Relaxed structures from a DFT study of an O vacancy near the interface of amorphous Al2O3 on amorphous In3GaZn2O8

They can include metastable forms and reference structures, such as a clean host or a free molecule. Learned potentials proposed many of the starting structures, and made any amorphous part.

A reaction's end (Al52Ga10HIn30O157Zn20, charge +1), relaxed in r2SCAN:
270
Lattice="11 0 0 0 11 0 0 0 26.1985" pbc="T T T"
O 7.554 9.495 0.249
O 0.34 10.069 0.193
In 8.191 3.547 0.437
O 5.395 7.145 0.351
In 2.544 3.726 0.664
Zn 3.639 0.333 0.76
Zn 7.022 0.292 0.82
O 9.179 5.226 0.946
Ga 5.685 5.299 0.99
O 6.019 3.225 1.112
In 3.4 7.453 1.127
In 9.402 9.106 1.126
O 1.276 7.731 1.155
O 3.831 5.218 1.404
In 0.078 5.996 1.454
O 9.167 2.238 1.67
Zn 0.043 2.35 1.663
O 3.271 9.673 1.716
O 3.298 2.027 1.882
Zn 1.334 9.758 1.974
O 1.006 3.951 2.26
O 5.876 0.151 2.372
O 9.46 7.471 2.41
O 0.867 0.757 2.607
O 8.872 10.553 2.563
O 6.502 5.732 2.651
Zn 8.438 5.738 2.699
In 5.343 2.142 2.78
O 3.959 7.269 3.145
Zn 4.169 5.216 3.421
Ga 2.363 1.524 3.468
Zn 8.897 2.746 3.514
Ga 10.296 0.046 3.641
O 0.597 6.489 3.608
O 0.247 9.41 3.624
In 4.295 9.468 3.555
O 7.178 1.996 3.914
O 9.444 4.54 3.981
Ga 10.225 7.711 4.121
In 7.276 10.738 4.13
O 3.645 0.413 4.246
O 4.747 3.548 4.189
O 6.182 8.957 4.163
In 0.667 4.415 4.33
Zn 2.338 7.116 4.307
O 10.075 1.572 4.605
In 6.441 6.929 4.574
O 2.677 5.286 4.811
O 1.822 2.578 4.878
O 8.563 7.164 5.011
O 2.987 8.73 5.189
Zn 1.211 9.476 5.361
O 8.966 10.224 5.475
In 6.368 2.91 5.621
O 6.869 5.025 5.655
O 10.894 8.087 5.892
Zn 4.379 0.529 6.037
O 6.442 0.533 6.004
In 8.978 5.042 6.046
In 3.205 3.894 6.174
O 0.119 4.83 6.324
O 5.189 6.962 6.272
In 9.152 1.094 6.474
Zn 1.248 1.562 6.494
O 4.584 2.391 6.629
O 8.183 3.016 6.779
In 8.936 8.467 6.825
O 1.332 10.642 6.835
Zn 0.423 6.567 7.085
In 3.904 8.293 7.107
Zn 5.898 5.507 7.312
O 10.696 1.832 7.548
O 9.394 6.477 7.641
O 4.356 10.35 7.624
O 2.167 2.854 7.715
O 1.818 7.784 7.87
O 7.208 8.83 7.943
In 6.469 10.839 8.044
O 4.222 4.718 8.094
Ga 0.956 9.5 8.2
O 8.384 0.637 8.435
In 4.035 2.576 8.716
O 10.201 9.196 8.778
In 7.821 2.826 8.887
O 6.88 4.877 8.94
O 5.968 1.75 9.021
In 0.41 3.045 9.002
Zn 8.704 5.655 9.235
O 4.386 8.048 9.226
O 9.55 3.937 9.735
Zn 2.361 7.536 9.797
In 6.598 8.132 9.807
O 1.812 9.729 9.836
In 3.927 10.166 9.81
In 4.896 5.255 10.043
O 3.244 1.163 10.066
In 9.277 0.144 10.255
Ga 10.209 8.098 10.32
O 6.064 10.154 10.287
O 1.804 3.695 10.404
O 8.562 7.225 10.437
O 10.841 1.486 10.484
O 0.6 6.948 10.596
Zn 1.455 0.485 10.684
O 4.645 3.33 10.818
O 8.017 1.827 10.955
Zn 6.049 1.924 11.05
O 3.262 6.313 11.076
O 6.077 6.544 11.21
Ga 2.996 2.727 11.561
O 9.959 9.505 11.589
In 1.461 5.31 11.694
In 9.457 3.1 11.817
O 3.727 9.499 11.961
Zn 7.919 6.357 12.126
In 4.54 7.506 12.31
Zn 5.634 10.351 12.284
O 2.149 1.258 12.391
O 5.398 1.173 12.743
O 10.864 4.386 12.712
O 8.023 4.516 12.692
O 6.258 8.647 12.839
O 2.756 4.048 12.891
O 10.11 1.505 13.262
Ga 9.965 8.812 13.307
O 8.723 7.448 13.584
In 2.449 9.4 13.592
Ga 0.916 1.378 13.686
O 0.654 8.168 13.788
O 3.441 7.53 14.044
O 5.585 3.873 14.231
Ga 5.791 2.027 14.28
Al 7.38 4.165 14.271
Zn 3.798 4.632 14.282
Al 0.129 4.202 14.422
O 7.62 2.384 14.545
In 7.183 8.457 14.64
O 1.264 10.812 14.595
O 9.355 9.858 14.801
O 1.291 5.416 14.9
H 5.127 10.039 14.934
In 9.15 1.042 15.019
O 0.886 2.705 14.954
O 6.058 10.342 14.974
Al 0.819 7.081 15.174
O 9.62 4.413 15.379
O 7.271 5.598 15.429
O 3.266 9.504 15.692
O 4.021 5.792 15.888
Al 3.691 7.702 15.89
Al 8.949 5.968 16.043
O 10.209 7.238 15.953
O 5.633 7.7 16.012
O 5.236 1.609 16.061
Al 9.757 8.951 16.349
Al 1.861 10.457 16.276
O 3 3.527 16.442
O 2.008 7.179 16.438
Al 6.155 0.172 16.537
Al 5.718 5.831 16.455
Al 2.304 5.288 16.588
Al 1.406 2.645 16.681
O 8.063 8.46 16.686
O 7.879 0.346 16.766
O 10.145 1.906 16.843
O 2.063 1.058 16.939
O 0.302 9.683 16.959
Al 4.497 2.869 17.114
Al 9.812 3.726 17.243
O 0.62 4.236 17.169
O 5.649 4.194 17.332
Al 6.508 8.25 17.569
O 7.985 2.957 17.667
O 8.884 5.25 17.67
O 5.582 9.99 17.684
Al 8.703 1.424 17.843
O 6.603 6.376 17.994
O 4.002 7.769 17.974
Al 7.238 4.462 18.134
O 2.586 10.178 18.268
O 2.543 5.349 18.404
Al 4.117 9.416 18.478
O 4.204 1.88 18.586
Al 0.845 9.555 18.715
Al 2.446 1.001 18.792
O 1.451 2.554 18.805
Al 2.8 6.964 19.02
O 10.114 3.44 19.131
Al 1.141 4.392 19.058
O 1.353 7.944 19.236
O 6.759 8.463 19.314
O 10.162 9.069 19.289
O 9.309 0.858 19.372
O 0.781 0.227 19.526
O 0.035 5.713 19.477
Al 10.872 1.885 19.568
Al 7.192 6.756 19.722
O 7.46 4.684 19.897
Al 9.411 4.998 19.907
Al 10.639 7.395 19.919
O 8.9 6.776 20.028
O 4.46 9.433 20.221
Al 4.729 1.652 20.255
Al 9.408 10.311 20.255
Al 6.255 9.713 20.49
O 3.174 0.795 20.618
O 3.475 6.752 20.678
O 5.924 0.497 20.884
O 1.843 4.268 20.884
O 5.969 6.356 20.941
O 5.748 2.894 21.038
O 7.932 9.997 21.038
O 0.38 1.928 21.278
Al 6.142 4.625 21.339
O 1.795 9.684 21.442
Al 0.885 0.211 21.458
O 9.81 4.63 21.613
Al 3.501 10.134 21.568
Al 2.872 5.458 21.684
O 0.011 7.409 21.658
O 10.297 10.499 21.745
Al 4.863 7.457 21.797
Al 1.311 3.106 22.105
O 6.087 8.785 22.077
Al 6.587 1.663 22.234
O 4.308 4.609 22.303
Al 1.53 8.12 22.407
Al 0.016 5.755 22.524
O 3.486 8.474 22.615
O 8.184 2.353 22.678
Al 7.549 9.561 22.695
O 7.142 4.869 22.845
O 1.807 6.316 22.798
O 2.713 2.433 22.994
Al 8.804 4.184 23.005
O 4.016 10.976 23.136
O 0.591 4.072 23.343
O 6.958 0.107 23.41
O 1.041 0.388 23.35
Al 10.405 10.037 23.433
Al 4.122 3.352 23.513
O 8.95 8.929 23.526
O 5.547 2.295 23.632
O 5.034 6.757 23.573
O 9.69 5.885 23.746
Al 2.655 0.86 23.815
O 0.664 8.813 23.873
Al 6.442 5.851 24.159
Al 8.64 1.653 24.273
Al 4.064 8.086 24.257
Al 5.397 10.929 24.293
Al 9.172 7.385 24.45
O 9.86 0.392 24.548
O 9.348 3.385 24.618
O 7.445 7.177 24.802
O 5.326 9.226 24.824
Al 0.08 3.837 25.001
O 3.977 3.375 25.278
O 2.734 8.028 25.342
Al 0.559 0.591 25.379
O 2.379 0.546 25.483
O 6.406 4.666 25.466
O 7.452 1.821 25.592
Al 5.665 2.604 25.566
Al 0.94 8.405 25.645
O 5.172 0.811 25.806
O 10.195 7.767 25.81
Al 6.485 8.296 25.82
O 0.507 2.315 25.866
O 1.002 4.968 25.972

A reaction's end (Al52Ga10HIn30O157Zn20, charge +1), relaxed in r2SCAN:
270
Lattice="11 0 0 0 11 0 0 0 26.1985" pbc="T T T"
O 7.545 9.472 0.245
O 0.334 10.063 0.206
In 8.244 3.521 0.399
In 2.559 3.742 0.638
O 5.541 7.153 0.607
Zn 6.939 0.237 0.808
Zn 3.6 0.335 0.768
O 9.222 5.186 1.01
Ga 5.734 5.269 1.044
O 5.983 3.197 1.15
In 3.468 7.449 1.104
In 9.399 9.1 1.079
O 1.316 7.729 1.16
O 3.857 5.211 1.419
In 0.092 6.023 1.415
Zn 0.052 2.422 1.621
O 9.185 2.237 1.711
O 3.275 9.671 1.738
O 3.298 2.03 1.913
Zn 1.339 9.707 1.956
O 1.04 3.981 2.267
O 5.857 0.108 2.432
O 9.447 7.489 2.416
O 0.867 0.789 2.561
O 8.859 10.512 2.578
Zn 8.459 5.726 2.719
In 5.341 2.119 2.79
O 6.524 5.631 2.759
O 3.941 7.256 3.167
Zn 4.127 5.175 3.418
Ga 10.334 0.094 3.504
Ga 2.346 1.531 3.47
Zn 8.874 2.721 3.536
O 0.57 6.505 3.624
O 0.248 9.436 3.637
In 4.288 9.449 3.568
O 7.166 1.959 3.948
O 9.44 4.5 4.018
Ga 10.197 7.732 4.126
In 7.27 10.691 4.149
O 4.709 3.51 4.215
O 6.153 8.919 4.222
O 3.546 0.358 4.285
In 0.647 4.429 4.318
Zn 2.315 7.112 4.286
O 10.044 1.492 4.618
In 6.414 6.88 4.574
O 2.657 5.28 4.828
O 1.77 2.565 4.887
O 8.542 7.119 5.022
O 2.954 8.699 5.23
Zn 1.19 9.482 5.369
In 6.324 2.866 5.635
O 8.835 10.15 5.592
O 6.851 4.979 5.693
O 10.85 8.093 5.913
Zn 4.321 0.49 6.048
O 6.352 0.485 6.002
In 8.957 4.995 6.062
In 3.152 3.865 6.175
O 0.103 4.82 6.321
O 5.174 6.921 6.284
In 9.154 1.031 6.48
Zn 1.183 1.567 6.518
O 4.527 2.362 6.63
O 8.148 2.944 6.766
In 8.872 8.398 6.851
O 1.229 10.634 6.865
Zn 0.39 6.551 7.066
In 3.874 8.225 7.124
Zn 5.864 5.462 7.329
O 10.634 1.882 7.569
O 4.31 10.282 7.623
O 2.121 2.836 7.73
O 9.361 6.424 7.671
O 1.777 7.736 7.893
O 7.17 8.739 8.018
In 6.433 10.753 8.018
O 4.167 4.712 8.089
Ga 0.916 9.445 8.203
O 8.349 0.547 8.403
In 3.999 2.549 8.705
O 10.165 9.147 8.807
In 7.787 2.765 8.861
O 6.825 4.82 8.942
O 5.945 1.696 8.954
In 0.381 3.022 9.08
O 4.355 7.982 9.235
Zn 8.642 5.588 9.263
O 9.458 3.848 9.721
Zn 2.278 7.495 9.845
O 1.791 9.662 9.829
In 3.918 10.109 9.811
In 6.551 8.104 9.908
O 3.227 1.098 10.02
In 4.798 5.227 10.056
In 9.279 0.068 10.171
Ga 10.146 8.027 10.346
O 6.038 10.136 10.259
O 1.802 3.707 10.421
O 10.826 1.384 10.456
O 8.498 7.162 10.459
Zn 1.456 0.435 10.649
O 4.615 3.272 10.727
O 0.534 6.903 10.66
O 7.973 1.681 10.901
Zn 5.988 1.798 10.965
O 3.196 6.308 11.121
O 6.003 6.475 11.212
O 9.846 9.503 11.524
Ga 2.988 2.688 11.552
In 9.297 2.939 11.861
In 1.433 5.279 11.872
O 3.714 9.483 11.918
Zn 7.865 6.333 12.207
O 2.112 1.199 12.352
In 4.488 7.47 12.354
Zn 5.592 10.321 12.415
O 10.812 4.084 12.525
O 5.345 1.171 12.648
O 7.945 4.461 12.688
O 6.253 8.571 12.725
O 2.869 4.005 12.849
Ga 9.911 8.932 13.29
O 10.042 1.419 13.361
O 8.679 7.555 13.541
In 2.432 9.551 13.525
Ga 0.861 1.424 13.641
O 0.623 8.386 13.732
O 1.007 5.635 14.143
O 3.382 7.715 14.055
Ga 5.919 1.743 14.294
O 5.599 3.647 14.286
Al 7.342 4.071 14.292
Al 0.024 4.204 14.255
Zn 3.794 4.263 14.419
O 7.675 2.307 14.602
In 7.167 8.678 14.593
O 1.32 10.905 14.612
O 6.182 10.553 14.712
O 1.003 2.843 14.779
O 9.368 9.916 14.812
Al 0.755 7.114 14.966
In 9.216 1.085 15.284
O 9.572 4.38 15.262
O 7.263 5.586 15.341
O 3.409 9.724 15.686
O 4.056 5.801 15.843
O 4.92 1.45 15.89
Al 8.95 5.922 15.946
O 10.184 7.237 15.863
Al 3.705 7.654 15.853
O 5.644 7.73 15.91
Al 4.963 10.668 15.956
O 1.959 7.039 16.23
O 3.014 3.578 16.294
Al 9.778 8.949 16.313
Al 1.861 10.555 16.297
Al 5.766 5.857 16.389
Al 1.283 2.669 16.568
O 8.069 8.586 16.641
O 10.47 2.052 16.744
Al 2.375 5.27 16.657
H 8.256 0.355 16.864
O 2.126 1.159 16.887
O 0.333 9.697 16.904
Al 4.513 2.848 16.953
O 0.677 4.378 17.006
Al 9.802 3.645 17.249
O 5.716 4.165 17.205
O 5.427 9.86 17.446
Al 6.529 8.332 17.489
O 8.847 5.186 17.565
O 8.027 2.838 17.697
O 6.587 6.455 17.928
O 3.846 7.762 17.852
Al 7.256 4.4 18.09
O 2.595 10.233 18.183
Al 7.93 1.221 18.323
O 2.549 5.339 18.417
O 4.21 2.047 18.473
Al 4.072 9.372 18.458
Al 2.542 1.148 18.738
O 1.441 2.619 18.742
Al 0.833 9.634 18.67
Al 1.098 4.415 19.048
Al 2.698 6.976 18.958
O 6.505 0.605 19.145
O 10.184 3.524 19.097
O 1.325 8.026 19.175
O 6.801 8.576 19.245
O 10.143 9.129 19.248
O 9.327 0.902 19.358
O 0.03 5.791 19.418
O 0.814 0.252 19.505
Al 10.874 1.892 19.468
Al 7.183 6.826 19.658
O 7.468 4.738 19.831
Al 9.415 5.057 19.89
Al 10.636 7.464 19.901
Al 5.092 1.559 19.962
O 8.896 6.831 19.995
O 4.516 9.364 20.191
Al 6.378 10.013 20.307
Al 9.458 10.375 20.263
O 3.349 0.886 20.399
O 3.422 6.808 20.552
O 1.819 4.34 20.87
O 5.919 6.412 20.855
O 5.909 2.849 20.963
O 7.964 10.228 21.085
O 0.432 1.938 21.216
Al 6.12 4.654 21.303
Al 4.82 7.773 21.338
Al 0.945 0.23 21.442
O 5.566 0.385 21.37
O 2.053 9.848 21.528
Al 3.775 10.498 21.506
O 9.812 4.66 21.585
Al 2.92 5.515 21.633
O 0.112 7.464 21.615
O 10.409 10.431 21.718
O 6.16 8.801 21.986
Al 1.345 3.124 22.063
O 4.341 4.592 22.189
Al 6.5 1.697 22.307
Al 1.671 8.179 22.384
Al 0.073 5.779 22.495
O 3.594 8.305 22.593
O 8.161 2.303 22.683
Al 7.54 9.592 22.676
O 7.162 4.866 22.812
O 1.852 6.323 22.782
O 2.736 2.438 22.987
Al 8.808 4.118 22.953
O 0.599 4.062 23.31
O 3.963 10.943 23.297
O 0.996 0.449 23.409
Al 10.436 10.023 23.42
Al 4.121 3.417 23.502
O 8.967 8.918 23.477
O 6.999 0.098 23.567
O 5.565 2.402 23.68
O 9.774 5.895 23.739
Al 2.626 0.888 23.875
O 0.726 8.828 23.858
O 4.976 6.45 24.042
Al 6.52 5.765 24.221
Al 4.104 7.911 24.219
Al 8.539 1.533 24.262
Al 9.213 7.386 24.413
Al 5.388 10.808 24.358
O 9.819 0.337 24.564
O 9.322 3.369 24.593
O 7.516 7.121 24.836
O 5.343 9.104 24.829
Al 0.054 3.85 24.953
O 3.98 3.391 25.288
Al 0.51 0.607 25.367
O 2.778 8.03 25.351
O 2.328 0.614 25.55
O 7.443 1.791 25.65
Al 5.666 2.596 25.585
O 6.556 4.604 25.562
Al 0.986 8.405 25.622
O 5.169 0.773 25.836
O 10.236 7.757 25.797
Al 6.514 8.213 25.828
O 0.443 2.334 25.857
O 0.999 4.955 25.959

A reaction's end (Al52Ga10HIn30O157Zn20, charge +1), relaxed in r2SCAN:
270
Lattice="11 0 0 0 11 0 0 0 26.1985" pbc="T T T"
O 7.56 9.483 0.242
O 0.358 10.079 0.212
In 8.251 3.526 0.41
In 2.57 3.736 0.638
O 5.554 7.163 0.615
Zn 6.963 0.244 0.817
Zn 3.626 0.33 0.771
O 9.24 5.189 1.012
Ga 5.74 5.273 1.048
O 5.995 3.191 1.148
In 3.481 7.45 1.107
In 9.414 9.122 1.082
O 1.333 7.737 1.166
O 3.864 5.211 1.417
In 0.103 6.035 1.421
Zn 0.057 2.429 1.627
O 9.191 2.24 1.716
O 3.283 9.669 1.738
O 3.298 2.029 1.907
Zn 1.348 9.725 1.964
O 1.052 3.978 2.277
O 5.853 0.111 2.422
O 9.439 7.501 2.405
O 0.861 0.797 2.567
O 8.848 10.533 2.571
Zn 8.457 5.74 2.71
In 5.339 2.121 2.784
O 6.527 5.627 2.756
O 3.948 7.244 3.175
Zn 4.103 5.159 3.419
Ga 10.322 0.109 3.505
Ga 2.34 1.549 3.469
Zn 8.863 2.726 3.538
O 0.556 6.509 3.62
O 0.229 9.444 3.622
In 4.277 9.453 3.572
O 7.159 1.965 3.949
O 9.426 4.506 4.011
Ga 10.177 7.736 4.115
In 7.249 10.699 4.142
O 4.69 3.498 4.206
O 6.139 8.922 4.226
O 3.531 0.362 4.271
In 0.628 4.43 4.317
Zn 2.306 7.108 4.275
O 10.039 1.504 4.628
In 6.377 6.875 4.565
O 2.639 5.278 4.831
O 1.751 2.57 4.891
O 8.511 7.119 5.002
O 2.932 8.704 5.208
Zn 1.166 9.482 5.352
In 6.288 2.861 5.636
O 8.81 10.164 5.575
O 6.815 4.978 5.688
O 10.816 8.102 5.895
Zn 4.267 0.506 6.043
O 6.307 0.501 5.982
In 8.923 4.998 6.048
In 3.105 3.876 6.203
O 0.072 4.82 6.315
O 5.139 6.923 6.284
In 9.116 1.041 6.476
Zn 1.138 1.57 6.509
O 4.482 2.37 6.636
O 8.119 2.947 6.765
In 8.832 8.407 6.822
O 1.248 10.636 6.84
Zn 0.351 6.558 7.048
In 3.841 8.246 7.104
Zn 5.819 5.452 7.32
O 10.61 1.796 7.615
O 9.323 6.435 7.647
O 4.264 10.3 7.618
O 2.062 2.834 7.733
O 1.737 7.756 7.858
O 7.114 8.765 7.965
In 6.373 10.771 7.995
O 4.128 4.696 8.09
Ga 0.887 9.475 8.185
O 8.284 0.553 8.386
In 3.926 2.525 8.716
O 10.123 9.175 8.761
In 7.735 2.757 8.867
O 6.785 4.805 8.929
O 5.885 1.69 8.952
In 0.325 2.985 9.112
Zn 8.62 5.561 9.228
O 4.307 8.019 9.213
O 9.41 3.825 9.696
Zn 2.213 7.482 9.79
In 6.48 8.103 9.828
O 1.731 9.654 9.83
In 3.862 10.103 9.826
O 3.171 1.075 10.031
In 9.236 0.053 10.134
In 4.774 5.173 10.055
Ga 10.1 8.035 10.281
O 5.993 10.132 10.286
O 1.788 3.715 10.385
O 8.442 7.19 10.359
O 10.768 1.357 10.501
O 0.462 6.885 10.597
Zn 1.412 0.411 10.714
O 4.572 3.228 10.757
O 7.911 1.645 10.899
Zn 5.923 1.731 10.958
O 3.135 6.283 11.023
O 5.952 6.495 11.145
O 9.804 9.482 11.491
Ga 2.91 2.725 11.579
In 1.366 5.287 11.824
In 9.223 2.854 11.925
O 3.667 9.499 11.948
Zn 7.841 6.34 12.058
In 4.386 7.449 12.269
O 2.023 1.274 12.368
O 10.824 3.949 12.444
Zn 5.597 10.293 12.416
O 7.928 4.514 12.566
O 5.357 1.132 12.715
O 2.855 4.079 12.84
O 6.127 8.528 12.754
Ga 9.907 8.861 13.233
O 9.946 1.431 13.522
O 8.659 7.513 13.456
In 2.472 9.504 13.642
Ga 0.778 1.418 13.694
O 0.612 8.399 13.723
O 0.879 5.666 13.984
O 3.351 7.528 14.013
Ga 5.886 2.06 14.174
O 5.624 3.903 14.222
Al 10.966 4.197 14.165
Al 7.473 4.252 14.242
O 7.666 2.483 14.441
Zn 3.781 4.472 14.374
In 7.023 8.279 14.569
O 1.323 10.93 14.619
O 0.964 2.891 14.787
O 9.416 9.874 14.808
H 8.408 10.124 14.782
O 6.906 10.396 14.818
Al 0.782 7.09 14.918
O 9.449 4.478 15.04
O 7.27 5.747 15.322
In 9.027 1.278 15.492
O 3.123 9.405 15.714
O 10.222 7.243 15.822
O 5.318 1.513 15.905
O 4.043 5.771 15.904
Al 8.989 5.96 15.924
Al 3.624 7.641 15.859
O 5.603 7.664 15.98
O 1.92 6.901 16.223
Al 6.298 0.066 16.32
O 3.048 3.533 16.305
Al 1.871 10.528 16.292
Al 5.753 5.834 16.412
Al 9.813 8.911 16.361
Al 1.292 2.671 16.55
O 8.113 8.483 16.646
Al 2.392 5.214 16.72
O 10.492 2.124 16.829
O 2.113 1.153 16.886
Al 4.585 2.841 16.93
O 0.324 9.703 16.939
O 0.688 4.377 17.041
O 5.782 4.16 17.193
Al 9.88 3.682 17.424
O 5.564 9.85 17.365
O 8.911 5.209 17.522
Al 6.572 8.263 17.503
O 8.101 2.912 17.789
O 3.873 7.772 17.864
O 6.629 6.4 17.966
Al 7.302 4.476 18.109
O 2.626 10.264 18.208
Al 7.983 1.262 18.314
Al 4.133 9.427 18.327
O 4.259 2.026 18.433
O 2.587 5.337 18.47
Al 2.579 1.153 18.716
Al 0.869 9.642 18.684
O 1.485 2.626 18.793
Al 2.739 6.998 18.974
O 6.531 0.622 19.093
Al 1.157 4.417 19.134
O 10.235 3.544 19.212
O 1.354 8.031 19.189
O 6.841 8.55 19.248
O 10.174 9.124 19.269
O 9.363 0.909 19.351
O 0.829 0.248 19.538
Al 10.925 1.889 19.499
O 0.064 5.795 19.463
Al 7.231 6.82 19.706
O 7.53 4.772 19.864
Al 10.684 7.476 19.931
Al 5.117 1.578 19.951
Al 9.461 5.078 19.99
O 8.941 6.846 20.055
O 4.553 9.396 20.123
Al 6.4 9.999 20.293
Al 9.495 10.383 20.263
O 3.384 0.924 20.392
O 3.449 6.815 20.572
O 1.853 4.352 20.921
O 5.944 6.419 20.878
O 5.943 2.866 20.954
O 7.988 10.239 21.064
O 5.611 0.402 21.338
O 0.457 1.942 21.251
Al 6.141 4.665 21.33
Al 4.839 7.796 21.314
Al 0.966 0.232 21.463
O 2.09 9.863 21.536
Al 3.807 10.519 21.466
O 0.16 7.467 21.645
O 9.856 4.67 21.659
Al 2.959 5.533 21.67
O 10.427 10.437 21.733
O 6.18 8.824 21.957
Al 1.374 3.124 22.099
O 4.376 4.594 22.207
Al 6.527 1.704 22.302
Al 1.71 8.196 22.401
Al 0.123 5.792 22.556
O 3.631 8.316 22.59
O 8.185 2.311 22.693
Al 7.566 9.603 22.659
O 7.19 4.875 22.833
O 1.899 6.341 22.826
O 2.77 2.432 22.997
Al 8.824 4.112 22.988
O 4.005 10.95 23.27
O 1.022 0.453 23.421
O 0.653 4.073 23.351
Al 10.453 10.024 23.433
Al 4.147 3.415 23.513
O 8.982 8.921 23.476
O 7.025 0.104 23.555
O 5.594 2.406 23.679
O 9.822 5.906 23.795
Al 2.662 0.875 23.87
O 0.751 8.842 23.869
O 4.991 6.448 24.061
Al 6.538 5.774 24.238
Al 4.125 7.914 24.22
Al 8.56 1.531 24.27
Al 5.415 10.808 24.349
Al 9.23 7.399 24.431
O 9.843 0.342 24.572
O 9.347 3.366 24.611
O 7.534 7.129 24.846
O 5.368 9.106 24.82
Al 0.072 3.864 24.978
O 4.005 3.39 25.294
Al 0.544 0.616 25.367
O 2.8 8.044 25.355
O 2.362 0.609 25.546
Al 5.683 2.587 25.588
O 6.579 4.614 25.576
Al 1.009 8.421 25.633
O 7.461 1.792 25.653
O 5.188 0.768 25.828
O 10.252 7.786 25.808
Al 6.528 8.221 25.835
O 0.48 2.343 25.869
O 1.018 4.968 25.979
